Relaxed structures from a DFT study of Cu at the coincidence interface of Mo(110) with TiN(001)

They can include metastable forms and reference structures, such as a clean host or a free molecule. Learned potentials proposed many of the starting structures, and made any amorphous part.

A slab (CuMo70N40Ti40), relaxed in r2SCAN with the first 32 atoms held:
151
Lattice="8.1857 0 0 1.819 10.29 0 0 0 33.25" pbc="T T F"
N 4.089 0.005 12.863
N 6.086 2.062 12.922
N 3.911 8.238 12.922
N 8.182 0.005 13.041
Ti 6.168 0.064 13.035
Ti 4.034 2.011 12.991
Ti 6.02 4.098 13.034
Ti 3.977 6.202 13.034
Ti 5.963 8.289 12.991
Ti 3.829 10.236 13.035
N 2.019 2.01 13.082
Ti 8.172 2.113 13.133
N 4.009 4.092 13.115
N 8.086 4.113 13.121
Ti 1.993 4.152 13.093
Ti 8.005 6.148 13.093
N 1.911 6.187 13.121
N 5.988 6.208 13.115
Ti 1.825 8.187 13.133
N 7.979 8.29 13.082
Mo 4.084 3.924 15.32
Mo 5.913 6.376 15.32
Mo 2.296 1.404 15.428
Mo 7.701 8.896 15.428
Mo 7.676 1.217 15.636
Mo 5.024 1.285 15.592
Mo 6.889 3.854 15.612
Mo 3.108 6.446 15.612
Mo 4.973 9.015 15.592
Mo 2.321 9.083 15.636
Mo 1.295 3.851 15.683
Mo 8.702 6.449 15.683
N 2.042 0.005 6.498
N 6.136 0.005 6.499
N 4.043 2.067 6.505
N 8.138 2.067 6.51
N 1.952 4.123 6.532
N 6.045 4.124 6.524
N 3.952 6.176 6.524
N 8.045 6.177 6.532
N 1.859 8.233 6.51
N 5.954 8.233 6.506
Ti 4.089 0.005 6.669
Ti 8.182 0.005 6.69
Ti 1.997 2.068 6.703
Ti 6.091 2.069 6.685
Ti 3.998 4.125 6.713
Ti 8.091 4.125 6.714
Ti 1.906 6.175 6.714
Ti 5.999 6.176 6.713
Ti 3.906 8.23 6.686
Ti 8 8.232 6.703
Ti 2.038 0.005 8.713
N 4.089 0.005 8.677
Ti 6.14 0.005 8.713
N 8.182 0.005 8.716
N 1.997 2.065 8.735
Ti 4.042 2.066 8.722
N 6.092 2.065 8.701
Ti 8.14 2.064 8.722
Ti 1.952 4.121 8.746
Ti 6.044 4.125 8.739
N 8.092 4.122 8.747
N 1.906 6.178 8.747
Ti 3.953 6.175 8.739
Ti 8.045 6.179 8.746
Ti 1.857 8.236 8.722
N 3.905 8.235 8.701
Ti 5.955 8.234 8.723
N 8.001 8.235 8.735
N 3.998 4.122 8.752
N 6 6.178 8.752
Ti 4.089 0.005 10.83
Ti 6.102 2.06 10.843
Ti 3.895 8.24 10.843
N 2.038 0.005 10.872
N 6.14 0.005 10.872
Ti 8.182 0.005 10.862
Ti 1.989 2.057 10.88
N 4.042 2.064 10.872
N 8.141 2.062 10.905
N 1.951 4.12 10.932
Ti 3.994 4.117 10.908
N 6.047 4.125 10.903
Ti 8.098 4.114 10.885
Ti 1.9 6.186 10.885
N 3.951 6.176 10.903
Ti 6.003 6.183 10.909
N 8.047 6.18 10.932
N 1.856 8.238 10.905
N 5.955 8.236 10.872
Ti 8.008 8.243 10.879
Mo 4.088 0.003 17.674
Mo 3.176 2.602 17.725
Mo 5.881 2.581 17.713
Mo 4.996 5.15 17.712
Mo 4.115 7.717 17.71
Mo 6.82 7.696 17.731
Mo 1.367 0.044 17.778
Mo 0.46 2.551 17.789
Mo 2.299 5.143 17.769
Mo 7.694 5.158 17.768
Mo 9.538 7.747 17.788
Mo 8.63 10.253 17.774
Mo 2.291 1.285 19.97
Mo 4.998 1.293 19.966
Mo 7.711 1.292 19.982
Mo 1.355 3.861 19.974
Mo 4.093 3.865 19.97
Mo 6.814 3.869 19.967
Mo 3.181 6.437 19.977
Mo 5.895 6.442 19.97
Mo 8.643 6.436 19.987
Mo 2.286 9.005 19.983
Mo 5.001 9.008 19.979
Mo 7.707 9.011 19.973
Mo 1.352 0.003 22.204
Mo 0.458 2.575 22.198
Mo 3.173 2.577 22.195
Mo 5.901 2.573 22.188
Mo 7.72 5.147 22.202
Mo 2.281 5.161 22.212
Mo 4.999 5.154 22.206
Mo 4.092 7.724 22.218
Mo 6.82 7.718 22.204
Mo 9.536 7.726 22.217
Mo 5.896 10.279 22.218
Mo 8.637 10.286 22.2
Mo 5.019 1.327 24.387
Mo 7.721 1.291 24.418
Mo 1.363 3.859 24.439
Mo 4.09 3.867 24.437
Mo 6.822 3.869 24.432
Mo 8.637 6.438 24.425
Mo 2.285 8.995 24.448
Mo 4.971 8.969 24.423
Mo 2.296 1.27 24.457
Mo 3.175 6.437 24.468
Mo 5.884 6.449 24.453
Mo 7.702 9.026 24.453
Cu 4.175 0.043 26.441
Mo 3.162 2.598 26.544
Mo 5.877 2.579 26.531
Mo 2.236 5.082 26.521
Mo 5.006 5.074 26.53
Mo 1.249 0.129 26.571
Mo 0.466 2.517 26.566
Mo 7.684 5.162 26.569
Mo 6.975 7.646 26.579
Mo 9.408 7.754 26.586
Mo 8.741 10.254 26.583

A slab (CuMo70N40Ti40), relaxed in r2SCAN with the first 32 atoms held:
151
Lattice="8.1857 0 0 1.819 10.29 0 0 0 33.25" pbc="T T F"
N 4.089 0.005 12.863
N 6.086 2.062 12.922
N 3.911 8.238 12.922
N 8.182 0.005 13.041
Ti 6.168 0.064 13.035
Ti 4.034 2.011 12.991
Ti 6.02 4.098 13.034
Ti 3.977 6.202 13.034
Ti 5.963 8.289 12.991
Ti 3.829 10.236 13.035
N 2.019 2.01 13.082
Ti 8.172 2.113 13.133
N 4.009 4.092 13.115
N 8.086 4.113 13.121
Ti 1.993 4.152 13.093
Ti 8.005 6.148 13.093
N 1.911 6.187 13.121
N 5.988 6.208 13.115
Ti 1.825 8.187 13.133
N 7.979 8.29 13.082
Mo 4.084 3.924 15.32
Mo 5.913 6.376 15.32
Mo 2.296 1.404 15.428
Mo 7.701 8.896 15.428
Mo 7.676 1.217 15.636
Mo 5.024 1.285 15.592
Mo 6.889 3.854 15.612
Mo 3.108 6.446 15.612
Mo 4.973 9.015 15.592
Mo 2.321 9.083 15.636
Mo 1.295 3.851 15.683
Mo 8.702 6.449 15.683
N 2.042 0.005 6.499
N 6.136 0.005 6.499
N 4.044 2.067 6.506
N 8.138 2.067 6.509
N 1.952 4.123 6.532
N 6.045 4.124 6.524
N 3.952 6.176 6.524
N 8.045 6.177 6.532
N 1.859 8.233 6.509
N 5.954 8.233 6.506
Ti 4.089 0.005 6.67
Ti 8.182 0.005 6.69
Ti 1.997 2.068 6.703
Ti 6.091 2.069 6.686
Ti 3.998 4.125 6.713
Ti 8.091 4.125 6.714
Ti 1.906 6.175 6.714
Ti 5.999 6.175 6.713
Ti 3.906 8.23 6.686
Ti 8 8.232 6.703
Ti 2.038 0.005 8.714
N 4.089 0.005 8.677
Ti 6.14 0.005 8.714
N 8.182 0.005 8.716
N 1.997 2.065 8.736
Ti 4.042 2.066 8.723
N 6.092 2.065 8.701
Ti 8.14 2.064 8.722
Ti 1.952 4.121 8.746
Ti 6.044 4.125 8.739
N 8.092 4.122 8.747
N 1.906 6.178 8.747
Ti 3.953 6.175 8.739
Ti 8.045 6.179 8.746
Ti 1.857 8.236 8.722
N 3.905 8.235 8.701
Ti 5.955 8.234 8.723
N 8.001 8.235 8.736
N 3.998 4.122 8.752
N 6 6.178 8.752
Ti 4.089 0.005 10.829
Ti 6.102 2.06 10.843
Ti 3.895 8.24 10.843
N 2.038 0.005 10.872
N 6.14 0.005 10.872
Ti 8.182 0.005 10.862
Ti 1.989 2.057 10.879
N 4.042 2.064 10.872
N 8.141 2.062 10.905
N 1.95 4.12 10.932
Ti 3.995 4.117 10.908
N 6.047 4.125 10.903
Ti 8.098 4.114 10.885
Ti 1.9 6.186 10.885
N 3.951 6.176 10.903
Ti 6.003 6.183 10.908
N 8.047 6.18 10.932
N 1.856 8.238 10.905
N 5.956 8.236 10.872
Ti 8.008 8.243 10.879
Mo 4.09 0.005 17.675
Mo 3.177 2.6 17.727
Mo 5.88 2.581 17.711
Mo 4.999 5.15 17.711
Mo 4.118 7.719 17.711
Mo 6.822 7.7 17.727
Mo 1.368 0.045 17.777
Mo 0.461 2.551 17.79
Mo 2.304 5.144 17.767
Mo 7.695 5.157 17.767
Mo 9.538 7.749 17.79
Mo 8.631 10.255 17.778
Mo 2.297 1.281 19.978
Mo 4.996 1.293 19.976
Mo 7.71 1.289 19.984
Mo 1.358 3.858 19.977
Mo 4.1 3.862 19.971
Mo 6.818 3.865 19.974
Mo 3.182 6.435 19.974
Mo 5.9 6.438 19.971
Mo 8.642 6.442 19.977
Mo 2.29 9.011 19.984
Mo 5.004 9.007 19.976
Mo 7.703 9.019 19.978
Mo 1.358 0.01 22.208
Mo 6.824 0 22.208
Mo 0.472 2.576 22.203
Mo 3.18 2.588 22.21
Mo 5.896 2.566 22.198
Mo 7.724 5.14 22.193
Mo 2.278 5.161 22.193
Mo 5.001 5.15 22.198
Mo 4.106 7.735 22.198
Mo 6.821 7.712 22.21
Mo 9.53 7.725 22.203
Mo 4.091 0.005 22.25
Mo 7.707 1.306 24.432
Mo 5.033 1.369 24.431
Mo 1.353 3.856 24.429
Mo 4.117 3.864 24.448
Mo 6.842 3.875 24.388
Mo 3.16 6.426 24.388
Mo 5.885 6.437 24.448
Mo 8.649 6.444 24.429
Mo 4.969 8.932 24.431
Mo 2.296 8.995 24.432
Mo 2.296 1.271 24.456
Mo 7.706 9.03 24.456
Cu 4.092 0.006 26.401
Mo 0.474 2.572 26.541
Mo 3.069 2.57 26.55
Mo 9.529 7.729 26.542
Mo 1.223 0.128 26.585
Mo 2.324 5.101 26.559
Mo 7.679 5.2 26.559
Mo 6.934 7.731 26.55
Mo 8.781 10.173 26.585
Mo 5.42 4.025 26.766
Mo 4.583 6.275 26.767

A slab (CuMo69N40Ti40), relaxed in r2SCAN with the first 32 atoms held:
150
Lattice="8.1857 0 0 1.819 10.29 0 0 0 33.25" pbc="T T F"
N 4.089 0.005 12.863
N 6.086 2.062 12.922
N 3.911 8.238 12.922
N 8.182 0.005 13.041
Ti 6.168 0.064 13.035
Ti 4.034 2.011 12.991
Ti 6.02 4.098 13.034
Ti 3.977 6.202 13.034
Ti 5.963 8.289 12.991
Ti 3.829 10.236 13.035
N 2.019 2.01 13.082
Ti 8.172 2.113 13.133
N 4.009 4.092 13.115
N 8.086 4.113 13.121
Ti 1.993 4.152 13.093
Ti 8.005 6.148 13.093
N 1.911 6.187 13.121
N 5.988 6.208 13.115
Ti 1.825 8.187 13.133
N 7.979 8.29 13.082
Mo 4.084 3.924 15.32
Mo 5.913 6.376 15.32
Mo 2.296 1.404 15.428
Mo 7.701 8.896 15.428
Mo 7.676 1.217 15.636
Mo 5.024 1.285 15.592
Mo 6.889 3.854 15.612
Mo 3.108 6.446 15.612
Mo 4.973 9.015 15.592
Mo 2.321 9.083 15.636
Mo 1.295 3.851 15.683
Mo 8.702 6.449 15.683
N 2.042 0.005 6.499
N 6.136 0.005 6.499
N 4.043 2.067 6.505
N 8.138 2.067 6.509
N 1.952 4.123 6.532
N 6.045 4.124 6.524
N 3.952 6.176 6.524
N 8.045 6.177 6.532
N 1.859 8.233 6.509
N 5.954 8.233 6.505
Ti 4.089 0.005 6.669
Ti 8.182 0.005 6.69
Ti 1.997 2.068 6.703
Ti 6.091 2.069 6.686
Ti 3.998 4.125 6.713
Ti 8.091 4.125 6.714
Ti 1.906 6.175 6.714
Ti 5.999 6.175 6.713
Ti 3.906 8.23 6.685
Ti 8 8.232 6.703
Ti 2.038 0.004 8.713
N 4.089 0.005 8.677
Ti 6.14 0.005 8.713
N 8.182 0.005 8.716
N 1.997 2.065 8.735
Ti 4.042 2.066 8.723
N 6.092 2.065 8.701
Ti 8.14 2.064 8.722
Ti 1.952 4.121 8.746
Ti 6.044 4.125 8.739
N 8.092 4.122 8.747
N 1.906 6.178 8.747
Ti 3.953 6.175 8.739
Ti 8.045 6.179 8.746
Ti 1.857 8.236 8.722
N 3.905 8.235 8.701
Ti 5.955 8.234 8.722
N 8.001 8.235 8.736
N 3.998 4.122 8.752
N 6 6.178 8.752
Ti 4.089 0.005 10.83
Ti 6.102 2.06 10.843
Ti 3.895 8.24 10.843
N 2.038 0.005 10.872
N 6.14 0.005 10.872
Ti 8.182 0.005 10.861
Ti 1.989 2.057 10.879
N 4.042 2.064 10.872
N 8.141 2.062 10.905
N 1.95 4.12 10.932
Ti 3.995 4.117 10.909
N 6.047 4.125 10.903
Ti 8.098 4.114 10.885
Ti 1.9 6.186 10.884
N 3.951 6.176 10.903
Ti 6.003 6.183 10.908
N 8.047 6.18 10.932
N 1.856 8.238 10.905
N 5.956 8.236 10.872
Ti 8.008 8.243 10.879
Mo 4.09 0.004 17.676
Mo 3.176 2.6 17.728
Mo 5.878 2.582 17.709
Mo 4.998 5.152 17.711
Mo 4.118 7.721 17.714
Mo 6.82 7.701 17.729
Mo 1.368 0.042 17.775
Mo 0.459 2.551 17.791
Mo 2.303 5.145 17.767
Mo 7.693 5.158 17.766
Mo 9.536 7.748 17.792
Mo 8.631 10.255 17.776
Mo 2.295 1.279 19.975
Mo 4.997 1.293 19.978
Mo 7.708 1.292 19.977
Mo 1.354 3.86 19.979
Mo 4.101 3.859 19.969
Mo 6.815 3.867 19.973
Mo 3.181 6.433 19.975
Mo 5.897 6.441 19.977
Mo 8.639 6.444 19.972
Mo 2.288 9.01 19.987
Mo 5.001 9.005 19.979
Mo 7.703 9.015 19.981
Mo 1.358 0.014 22.216
Mo 4.082 0.008 22.247
Mo 6.825 0.004 22.201
Mo 0.465 2.574 22.191
Mo 3.174 2.581 22.206
Mo 5.886 2.558 22.208
Mo 4.995 5.146 22.186
Mo 7.712 5.145 22.195
Mo 2.27 5.16 22.186
Mo 4.121 7.746 22.215
Mo 6.824 7.712 22.209
Mo 9.54 7.717 22.203
Mo 7.693 1.319 24.431
Mo 4.099 3.832 24.423
Mo 1.341 3.87 24.405
Mo 6.831 3.866 24.379
Mo 3.166 6.425 24.38
Mo 2.316 8.989 24.43
Mo 7.725 9.053 24.399
Mo 2.269 1.26 24.468
Mo 4.98 1.323 24.464
Mo 5.834 6.414 24.473
Mo 8.635 6.467 24.452
Mo 5.048 8.971 24.474
Mo 0.47 2.647 26.536
Mo 3.011 2.656 26.531
Mo 2.391 5.162 26.54
Mo 7.72 5.193 26.533
Mo 1.479 7.707 26.48
Cu 6.972 7.751 26.455
Mo 8.753 10.178 26.507
Mo 1.112 0.099 26.571
Mo 5.428 4.16 26.739
Mo 4.646 6.398 26.763

A slab (Mo69N40Ti40), relaxed in r2SCAN with the first 32 atoms held:
149
Lattice="8.1857 0 0 1.819 10.29 0 0 0 33.25" pbc="T T F"
N 4.089 0.005 12.863
N 6.086 2.062 12.922
N 3.911 8.238 12.922
N 8.182 0.005 13.041
Ti 6.168 0.064 13.035
Ti 4.034 2.011 12.991
Ti 6.02 4.098 13.034
Ti 3.977 6.202 13.034
Ti 5.963 8.289 12.991
Ti 3.829 10.236 13.035
N 2.019 2.01 13.082
Ti 8.172 2.113 13.133
N 4.009 4.092 13.115
N 8.086 4.113 13.121
Ti 1.993 4.152 13.093
Ti 8.005 6.148 13.093
N 1.911 6.187 13.121
N 5.988 6.208 13.115
Ti 1.825 8.187 13.133
N 7.979 8.29 13.082
Mo 4.084 3.925 15.32
Mo 5.913 6.376 15.32
Mo 2.296 1.404 15.428
Mo 7.701 8.896 15.428
Mo 7.676 1.217 15.636
Mo 5.024 1.285 15.592
Mo 6.889 3.854 15.611
Mo 3.108 6.446 15.611
Mo 4.973 9.015 15.592
Mo 2.321 9.083 15.636
Mo 1.295 3.851 15.683
Mo 8.702 6.449 15.683
N 2.042 0.005 6.499
N 6.136 0.005 6.498
N 4.043 2.067 6.505
N 8.138 2.067 6.509
N 1.952 4.123 6.532
N 6.045 4.124 6.524
N 3.952 6.176 6.524
N 8.045 6.177 6.532
N 1.859 8.233 6.509
N 5.954 8.234 6.506
Ti 4.089 0.005 6.669
Ti 8.182 0.005 6.69
Ti 1.997 2.068 6.703
Ti 6.091 2.07 6.685
Ti 3.998 4.125 6.713
Ti 8.091 4.125 6.714
Ti 1.906 6.175 6.714
Ti 5.999 6.175 6.713
Ti 3.906 8.231 6.685
Ti 8 8.232 6.703
Ti 2.038 0.004 8.713
N 4.089 0.005 8.676
Ti 6.14 0.006 8.713
N 8.182 0.005 8.716
N 1.997 2.065 8.735
Ti 4.042 2.066 8.723
N 6.092 2.065 8.701
Ti 8.14 2.064 8.722
Ti 1.952 4.121 8.746
Ti 6.044 4.125 8.739
N 8.092 4.122 8.747
N 1.906 6.178 8.747
Ti 3.953 6.175 8.739
Ti 8.045 6.179 8.746
Ti 1.857 8.236 8.722
N 3.905 8.235 8.701
Ti 5.956 8.234 8.723
N 8 8.235 8.736
N 3.998 4.122 8.752
N 5.999 6.178 8.752
Ti 4.089 0.005 10.83
Ti 6.102 2.06 10.843
Ti 3.896 8.24 10.843
N 2.038 0.005 10.872
N 6.14 0.005 10.872
Ti 8.182 0.005 10.861
Ti 1.989 2.057 10.878
N 4.042 2.064 10.873
N 8.141 2.063 10.905
N 1.95 4.12 10.932
Ti 3.994 4.117 10.91
N 6.046 4.125 10.904
Ti 8.098 4.113 10.886
Ti 1.899 6.187 10.885
N 3.951 6.176 10.903
Ti 6.003 6.183 10.908
N 8.047 6.18 10.932
N 1.857 8.238 10.904
N 5.956 8.236 10.872
Ti 8.008 8.243 10.878
Mo 4.092 0.006 17.676
Mo 3.178 2.602 17.728
Mo 5.879 2.583 17.71
Mo 5 5.154 17.712
Mo 4.12 7.724 17.714
Mo 6.822 7.704 17.73
Mo 1.369 0.045 17.776
Mo 0.46 2.554 17.792
Mo 2.307 5.147 17.767
Mo 7.694 5.16 17.766
Mo 9.537 7.752 17.791
Mo 8.633 10.258 17.777
Mo 2.299 1.282 19.976
Mo 5.002 1.296 19.981
Mo 7.709 1.296 19.976
Mo 1.356 3.862 19.978
Mo 4.103 3.862 19.971
Mo 6.815 3.872 19.972
Mo 3.182 6.438 19.976
Mo 5.9 6.446 19.975
Mo 8.643 6.447 19.97
Mo 2.289 9.016 19.988
Mo 5.005 9.01 19.977
Mo 7.705 9.018 19.985
Mo 1.353 0.026 22.205
Mo 6.816 0.002 22.216
Mo 0.466 2.581 22.184
Mo 3.181 2.587 22.206
Mo 5.887 2.56 22.208
Mo 2.28 5.165 22.181
Mo 5.002 5.156 22.19
Mo 7.721 5.151 22.187
Mo 6.831 7.718 22.214
Mo 9.54 7.726 22.205
Mo 4.126 7.751 22.21
Mo 4.087 0.008 22.257
Mo 7.684 1.315 24.429
Mo 4.112 3.846 24.431
Mo 1.347 3.872 24.399
Mo 6.831 3.871 24.369
Mo 3.164 6.432 24.368
Mo 8.635 6.47 24.443
Mo 2.315 8.998 24.419
Mo 5.03 8.987 24.435
Mo 2.268 1.278 24.469
Mo 4.976 1.311 24.484
Mo 5.859 6.458 24.479
Mo 7.718 9.01 24.457
Mo 1.481 7.724 26.428
Mo 2.989 2.652 26.545
Mo 8.624 2.679 26.525
Mo 2.406 5.161 26.547
Mo 7.661 5.178 26.466
Mo 8.782 10.232 26.5
Mo 1.131 0.141 26.557
Mo 5.409 4.087 26.732
Mo 4.629 6.349 26.701

A slab (CuMo70N40Ti40), relaxed in r2SCAN with the first 32 atoms held:
151
Lattice="8.1857 0 0 1.819 10.29 0 0 0 33.25" pbc="T T F"
N 4.089 0.005 12.863
N 6.086 2.062 12.922
N 3.911 8.238 12.922
N 8.182 0.005 13.041
Ti 6.168 0.064 13.035
Ti 4.034 2.011 12.991
Ti 6.02 4.098 13.034
Ti 3.977 6.202 13.034
Ti 5.963 8.289 12.991
Ti 3.829 10.236 13.035
N 2.019 2.01 13.082
Ti 8.172 2.113 13.133
N 4.009 4.092 13.115
N 8.086 4.113 13.121
Ti 1.993 4.152 13.093
Ti 8.005 6.148 13.093
N 1.911 6.187 13.121
N 5.988 6.208 13.115
Ti 1.825 8.187 13.133
N 7.979 8.29 13.082
Mo 4.084 3.924 15.32
Mo 5.913 6.376 15.32
Mo 2.296 1.404 15.428
Mo 7.701 8.896 15.428
Mo 7.676 1.217 15.636
Mo 5.024 1.285 15.592
Mo 6.889 3.854 15.612
Mo 3.108 6.446 15.612
Mo 4.973 9.015 15.592
Mo 2.321 9.083 15.636
Mo 1.295 3.851 15.683
Mo 8.702 6.449 15.683
Cu 8.998 9.235 4.326
N 2.04 0.001 6.502
N 4.04 2.068 6.512
N 8.132 2.067 6.51
N 1.952 4.117 6.538
N 6.045 4.128 6.53
N 3.956 6.174 6.53
N 8.051 6.175 6.533
N 5.956 8.237 6.508
N 6.111 0.029 6.589
N 1.885 8.209 6.603
Ti 8.011 8.243 6.575
Ti 9.989 10.281 6.571
Ti 4.083 0.005 6.675
Ti 1.991 2.061 6.694
Ti 6.088 2.072 6.688
Ti 3.998 4.124 6.709
Ti 8.091 4.125 6.717
Ti 1.909 6.171 6.714
Ti 6.006 6.181 6.702
Ti 3.913 8.23 6.69
Ti 2.024 0.001 8.713
N 4.086 0.005 8.68
N 8.18 0.003 8.694
Ti 8.138 2.05 8.716
N 1.994 2.062 8.729
Ti 4.04 2.063 8.723
N 6.09 2.064 8.702
Ti 1.949 4.118 8.744
N 3.998 4.122 8.748
Ti 6.047 4.127 8.738
N 8.092 4.122 8.746
N 1.907 6.179 8.747
Ti 3.955 6.177 8.74
N 6.002 6.181 8.744
Ti 8.046 6.193 8.739
Ti 1.848 8.245 8.72
N 3.908 8.235 8.704
Ti 5.969 8.237 8.72
N 8.002 8.236 8.712
Ti 7.968 10.285 8.712
Ti 4.089 0.003 10.828
Ti 6.103 2.058 10.843
Ti 3.897 8.242 10.842
N 2.037 0.005 10.871
N 6.141 0.004 10.877
Ti 8.181 0.003 10.879
Ti 1.989 2.055 10.876
N 4.041 2.063 10.872
N 8.141 2.061 10.905
N 1.95 4.12 10.93
Ti 3.994 4.117 10.905
N 6.047 4.125 10.902
Ti 8.098 4.113 10.877
Ti 1.899 6.187 10.883
N 3.951 6.176 10.903
Ti 6.004 6.184 10.905
N 8.047 6.18 10.931
N 1.856 8.238 10.913
N 5.957 8.236 10.872
Ti 8.01 8.244 10.901
Mo 4.089 0.005 17.677
Mo 3.177 2.599 17.726
Mo 5.879 2.58 17.711
Mo 4.998 5.15 17.71
Mo 4.118 7.721 17.711
Mo 6.82 7.7 17.727
Mo 1.367 0.044 17.778
Mo 0.46 2.551 17.789
Mo 2.303 5.143 17.767
Mo 7.694 5.157 17.767
Mo 9.537 7.749 17.789
Mo 8.63 10.255 17.778
Mo 2.294 1.281 19.977
Mo 4.994 1.294 19.978
Mo 7.707 1.29 19.986
Mo 1.357 3.856 19.975
Mo 4.102 3.859 19.971
Mo 6.817 3.865 19.973
Mo 3.18 6.435 19.973
Mo 5.895 6.44 19.971
Mo 8.64 6.443 19.975
Mo 2.29 9.01 19.986
Mo 5.003 9.006 19.978
Mo 7.703 9.019 19.977
Mo 1.355 0.01 22.209
Mo 6.823 0 22.209
Mo 0.462 2.577 22.199
Mo 3.175 2.584 22.21
Mo 5.883 2.556 22.21
Mo 4.999 5.15 22.195
Mo 7.719 5.138 22.183
Mo 2.278 5.161 22.184
Mo 4.114 7.744 22.211
Mo 6.822 7.715 22.209
Mo 9.535 7.723 22.198
Mo 4.089 0.004 22.25
Mo 2.283 1.271 24.448
Mo 7.692 1.313 24.428
Mo 1.34 3.866 24.418
Mo 4.106 3.855 24.437
Mo 6.825 3.875 24.383
Mo 3.173 6.424 24.382
Mo 5.892 6.444 24.436
Mo 8.658 6.433 24.418
Mo 2.305 8.986 24.428
Mo 7.715 9.028 24.448
Mo 4.991 1.312 24.472
Mo 5.006 8.986 24.473
Mo 3.043 2.574 26.51
Mo 8.611 2.612 26.516
Mo 1.389 7.683 26.514
Mo 6.954 7.72 26.509
Mo 1.166 0.108 26.578
Mo 2.333 5.087 26.56
Mo 7.665 5.208 26.559
Mo 8.832 10.191 26.576
Mo 5.406 4.017 26.749
Mo 4.587 6.287 26.749

A slab (CuMo70N40Ti40), relaxed in r2SCAN with the first 32 atoms held:
151
Lattice="8.1857 0 0 1.819 10.29 0 0 0 33.25" pbc="T T F"
N 4.089 0.005 12.863
N 6.086 2.062 12.922
N 3.911 8.238 12.922
N 8.182 0.005 13.041
Ti 6.168 0.064 13.035
Ti 4.034 2.011 12.991
Ti 6.02 4.098 13.034
Ti 3.977 6.202 13.034
Ti 5.963 8.289 12.991
Ti 3.829 10.236 13.035
N 2.019 2.01 13.082
Ti 8.172 2.113 13.133
N 4.009 4.092 13.115
N 8.086 4.113 13.121
Ti 1.993 4.152 13.093
Ti 8.005 6.148 13.093
N 1.911 6.187 13.121
N 5.988 6.208 13.115
Ti 1.825 8.187 13.133
N 7.979 8.29 13.082
Mo 4.084 3.924 15.32
Mo 5.913 6.376 15.32
Mo 2.296 1.404 15.428
Mo 7.701 8.896 15.428
Mo 7.676 1.217 15.636
Mo 5.024 1.285 15.592
Mo 6.889 3.854 15.612
Mo 3.108 6.446 15.612
Mo 4.973 9.015 15.592
Mo 2.321 9.083 15.636
Mo 1.295 3.851 15.683
Mo 8.702 6.449 15.683
Cu 2.994 1.163 4.33
N 6.133 0.008 6.501
N 8.139 2.065 6.515
N 1.955 4.126 6.536
N 6.047 4.126 6.53
N 3.951 6.176 6.532
N 8.045 6.178 6.536
N 1.855 8.233 6.516
N 5.948 8.232 6.506
Ti 4.078 0.017 6.575
Ti 2.007 2.059 6.568
N 4.065 2.087 6.598
N 3.841 10.274 6.586
Ti 8.175 0.006 6.689
Ti 6.097 2.07 6.69
Ti 4 4.127 6.708
Ti 8.096 4.121 6.704
Ti 1.906 6.174 6.715
Ti 5.998 6.178 6.711
Ti 3.903 8.228 6.687
Ti 7.994 8.238 6.694
Ti 2.046 0.017 8.712
N 4.087 0.007 8.661
Ti 6.126 0.009 8.709
N 8.18 0.006 8.715
N 1.997 2.064 8.713
Ti 4.03 2.058 8.722
N 6.094 2.066 8.703
Ti 8.155 2.062 8.72
Ti 1.954 4.107 8.74
N 3.999 4.12 8.749
Ti 6.047 4.122 8.739
N 8.094 4.12 8.739
N 1.906 6.176 8.745
Ti 3.953 6.176 8.739
N 5.999 6.181 8.748
Ti 8.044 6.179 8.742
Ti 1.854 8.238 8.722
N 3.903 8.238 8.702
Ti 5.953 8.248 8.717
N 7.998 8.238 8.728
Ti 4.088 0.006 10.835
Ti 6.102 2.059 10.841
Ti 3.894 8.242 10.844
N 2.036 0.006 10.878
N 6.139 0.005 10.871
Ti 8.181 0.007 10.86
Ti 1.989 2.057 10.901
N 4.041 2.064 10.878
N 8.141 2.063 10.904
N 1.951 4.119 10.932
Ti 3.994 4.116 10.909
N 6.047 4.125 10.903
Ti 8.098 4.113 10.879
Ti 1.9 6.186 10.878
N 3.951 6.176 10.902
Ti 6.002 6.184 10.903
N 8.046 6.18 10.929
N 1.855 8.238 10.905
N 5.955 8.237 10.871
Ti 8.008 8.244 10.875
Mo 4.089 0.005 17.676
Mo 3.176 2.6 17.727
Mo 5.879 2.579 17.711
Mo 4.998 5.15 17.71
Mo 4.118 7.721 17.711
Mo 6.82 7.7 17.727
Mo 1.367 0.045 17.778
Mo 0.46 2.551 17.788
Mo 2.303 5.143 17.767
Mo 7.693 5.156 17.767
Mo 9.537 7.749 17.788
Mo 8.63 10.255 17.778
Mo 2.294 1.281 19.976
Mo 4.994 1.294 19.978
Mo 7.707 1.29 19.985
Mo 1.357 3.857 19.975
Mo 4.102 3.859 19.971
Mo 6.817 3.865 19.972
Mo 3.18 6.435 19.972
Mo 5.895 6.44 19.971
Mo 8.64 6.443 19.975
Mo 2.29 9.01 19.985
Mo 5.003 9.006 19.978
Mo 7.703 9.019 19.976
Mo 1.355 0.01 22.209
Mo 4.089 0.005 22.249
Mo 6.823 0 22.208
Mo 0.462 2.577 22.198
Mo 3.175 2.584 22.209
Mo 5.883 2.556 22.21
Mo 4.998 5.15 22.194
Mo 7.719 5.138 22.183
Mo 2.278 5.161 22.183
Mo 4.114 7.744 22.21
Mo 6.822 7.715 22.209
Mo 9.535 7.723 22.198
Mo 2.282 1.271 24.447
Mo 7.692 1.313 24.427
Mo 1.339 3.866 24.417
Mo 4.105 3.855 24.435
Mo 6.825 3.875 24.382
Mo 3.172 6.424 24.382
Mo 5.892 6.444 24.436
Mo 8.658 6.434 24.417
Mo 2.305 8.986 24.427
Mo 7.715 9.028 24.447
Mo 4.991 1.313 24.471
Mo 5.006 8.987 24.472
Mo 3.042 2.578 26.509
Mo 8.61 2.615 26.514
Mo 1.388 7.685 26.514
Mo 6.954 7.723 26.508
Mo 1.166 0.107 26.577
Mo 2.333 5.09 26.558
Mo 7.665 5.211 26.559
Mo 8.832 10.192 26.576
Mo 5.407 4.018 26.748
Mo 4.588 6.287 26.748
